Relaxed surfaces of Mn3Ge (P63/mmc)

Miller indices refer to the conventional cell with roughly a = 5.2 Å, c = 4.2 Å. A slab's termination, or an adsorbate's site, needn't be the most stable one. Unless it was free, the lattice is the bulk crystal's, which may come from another functional.

A (10-10) slab (4 Ge and 12 Mn atoms, net moment 8.9 μB), relaxed in RPBE:
16
Lattice="4.2887 0 0 0 5.3018 0 0 0 21.9753" pbc="T T F"
Ge 1.072 2.615 7.139
Mn 1.072 5.265 7.34
Mn 3.217 1.169 7.853
Mn 3.217 3.751 7.985
Mn 1.072 1.402 9.535
Mn 1.072 3.961 9.466
Mn 3.217 5.259 10.112
Ge 3.217 2.585 10.299
Ge 1.072 0.06 11.676
Mn 1.072 2.688 11.863
Mn 3.217 1.243 12.44
Mn 3.217 3.985 12.509
Mn 1.072 4.196 13.991
Mn 1.072 1.476 14.122
Mn 3.217 2.682 14.635
Ge 3.217 0.03 14.836

A (10-10) slab with H added as an adsorbate (8 Ge, 1 H and 24 Mn atoms, net moment 18 μB), relaxed in RPBE with the first 16 atoms held:
33
Lattice="4.2887 5.3018 0 -4.2887 5.3018 0 0 0 21.9753" pbc="T T F"
Ge 1.072 2.615 5.889
Ge 1.072 7.917 5.889
Mn -3.217 5.265 6.09
Mn 1.072 5.265 6.09
Mn -1.072 6.471 6.603
Mn 3.217 6.471 6.603
Mn -1.072 3.751 6.735
Mn -1.072 9.053 6.735
Mn 1.072 3.961 8.216
Mn 1.072 9.263 8.216
Mn 1.072 1.402 8.285
Mn 1.072 6.704 8.285
Mn -1.072 5.259 8.862
Mn 3.217 5.259 8.862
Ge -1.072 2.585 9.049
Ge -1.072 7.887 9.049
Ge -3.216 5.35 10.448
Ge 1.071 5.352 10.427
Mn 1.077 2.678 10.607
Mn 1.068 8 10.617
Mn 3.212 3.987 11.249
Mn -1.071 6.546 11.175
Mn 3.215 6.548 11.178
Mn -1.066 3.987 11.253
Mn 1.06 4.145 12.761
Mn -3.211 4.189 12.768
Mn 1.067 6.679 12.833
Mn 1.066 1.455 12.861
Mn -1.118 2.667 13.415
Mn -1.047 7.969 13.386
Ge -1.079 5.323 13.565
Ge 3.221 5.31 13.564
H 1.283 8.15 13.912

A (10-10) slab with OH added as an adsorbate (8 Ge, 1 H, 24 Mn and 1 O atoms, net moment 17.9 μB), relaxed in RPBE with the first 16 atoms held:
34
Lattice="4.2887 5.3018 0 -4.2887 5.3018 0 0 0 21.9753" pbc="T T F"
Ge 1.072 2.615 5.889
Ge 1.072 7.917 5.889
Mn -3.217 5.265 6.09
Mn 1.072 5.265 6.09
Mn -1.072 6.471 6.603
Mn 3.217 6.471 6.603
Mn -1.072 3.751 6.735
Mn -1.072 9.053 6.735
Mn 1.072 3.961 8.216
Mn 1.072 9.263 8.216
Mn 1.072 1.402 8.285
Mn 1.072 6.704 8.285
Mn -1.072 5.259 8.862
Mn 3.217 5.259 8.862
Ge -1.072 2.585 9.049
Ge -1.072 7.887 9.049
Ge -3.219 5.364 10.424
Ge 1.073 5.364 10.42
Mn 1.078 2.669 10.622
Mn 1.067 7.987 10.624
Mn 3.221 3.988 11.203
Mn -1.089 6.535 11.196
Mn 3.24 6.554 11.222
Mn -1.08 3.972 11.254
Mn -3.166 4.23 12.737
Mn 1.067 4.192 12.715
Mn 1.117 6.8 12.87
Mn 1.117 1.527 13.151
Mn -0.987 8 13.292
Mn -1.063 2.7 13.52
Ge 3.207 5.253 13.509
Ge -1.031 5.361 13.564
O 0.385 2.34 14.864
H 0.837 3.102 15.266

A (10-10) slab with OH added as an adsorbate (8 Ge, 1 H, 24 Mn and 1 O atoms, net moment 18.1 μB), relaxed in RPBE with the first 16 atoms held:
34
Lattice="4.2887 5.3018 0 -4.2887 5.3018 0 0 0 21.9753" pbc="T T F"
Ge 1.072 2.615 5.889
Ge 1.072 7.917 5.889
Mn -3.217 5.265 6.09
Mn 1.072 5.265 6.09
Mn -1.072 6.471 6.603
Mn 3.217 6.471 6.603
Mn -1.072 3.751 6.735
Mn -1.072 9.053 6.735
Mn 1.072 3.961 8.216
Mn 1.072 9.263 8.216
Mn 1.072 1.402 8.285
Mn 1.072 6.704 8.285
Mn -1.072 5.259 8.862
Mn 3.217 5.259 8.862
Ge -1.072 2.585 9.049
Ge -1.072 7.887 9.049
Ge -3.215 5.359 10.426
Ge 1.075 5.343 10.465
Mn 1.071 2.695 10.63
Mn 1.07 7.981 10.617
Mn -1.071 3.993 11.211
Mn -1.084 6.549 11.194
Mn 3.224 6.543 11.156
Mn -1.07 9.278 11.259
Mn -3.263 4.175 12.725
Mn 1.044 1.414 12.925
Mn 1.069 4.142 12.875
Mn 1.048 6.731 12.854
Mn -1.185 2.669 13.278
Mn -1.028 7.916 13.443
Ge -1.088 5.261 13.524
Ge 3.211 5.372 13.523
O 1.459 2.734 14.459
H 1.151 2.69 15.378

A (10-10) slab with OH added as an adsorbate (8 Ge, 1 H, 24 Mn and 1 O atoms, net moment 18.3 μB), relaxed in RPBE with the first 16 atoms held:
34
Lattice="4.2887 5.3018 0 -4.2887 5.3018 0 0 0 21.9753" pbc="T T F"
Ge 1.072 2.615 5.889
Ge 1.072 7.917 5.889
Mn -3.217 5.265 6.09
Mn 1.072 5.265 6.09
Mn -1.072 6.471 6.603
Mn 3.217 6.471 6.603
Mn -1.072 3.751 6.735
Mn -1.072 9.053 6.735
Mn 1.072 3.961 8.216
Mn 1.072 9.263 8.216
Mn 1.072 1.402 8.285
Mn 1.072 6.704 8.285
Mn -1.072 5.259 8.862
Mn 3.217 5.259 8.862
Ge -1.072 2.585 9.049
Ge -1.072 7.887 9.049
Ge -3.217 5.353 10.423
Ge 1.072 5.35 10.453
Mn 1.072 2.698 10.622
Mn 1.072 7.973 10.606
Mn -1.084 3.981 11.243
Mn -1.079 6.545 11.181
Mn 3.224 6.545 11.181
Mn -1.061 9.283 11.243
Mn -3.217 4.126 12.723
Mn 1.072 4.21 12.817
Mn 1.072 1.331 12.86
Mn 1.072 6.762 12.884
Mn -1.069 2.651 13.395
Mn -1.075 7.953 13.395
Ge -1.078 5.314 13.537
Ge 3.222 5.314 13.537
O 1.072 2.72 14.369
H 1.072 2.622 15.336

A (10-10) slab (8 Ge and 24 Mn atoms, net moment 18 μB), relaxed in RPBE with the first 16 atoms held:
32
Lattice="4.2887 5.3018 0 -4.2887 5.3018 0 0 0 21.9753" pbc="T T F"
Ge 1.072 2.615 5.889
Ge 1.072 7.917 5.889
Mn -3.217 5.265 6.09
Mn 1.072 5.265 6.09
Mn -1.072 6.471 6.603
Mn 3.217 6.471 6.603
Mn -1.072 3.751 6.735
Mn -1.072 9.053 6.735
Mn 1.072 3.961 8.216
Mn 1.072 9.263 8.216
Mn 1.072 1.402 8.285
Mn 1.072 6.704 8.285
Mn -1.072 5.259 8.862
Mn 3.217 5.259 8.862
Ge -1.072 2.585 9.049
Ge -1.072 7.887 9.049
Ge -3.216 5.361 10.427
Ge 1.072 5.361 10.426
Mn 1.073 2.688 10.612
Mn 1.072 7.99 10.615
Mn -1.072 6.543 11.191
Mn 3.217 6.543 11.191
Mn -1.071 3.982 11.262
Mn 3.216 3.981 11.262
Mn -3.217 4.199 12.743
Mn 1.072 4.194 12.742
Mn 1.072 1.479 12.875
Mn 1.072 6.775 12.872
Mn -1.074 2.682 13.39
Mn -1.071 7.984 13.39
Ge -1.072 5.331 13.59
Ge 3.216 5.331 13.591
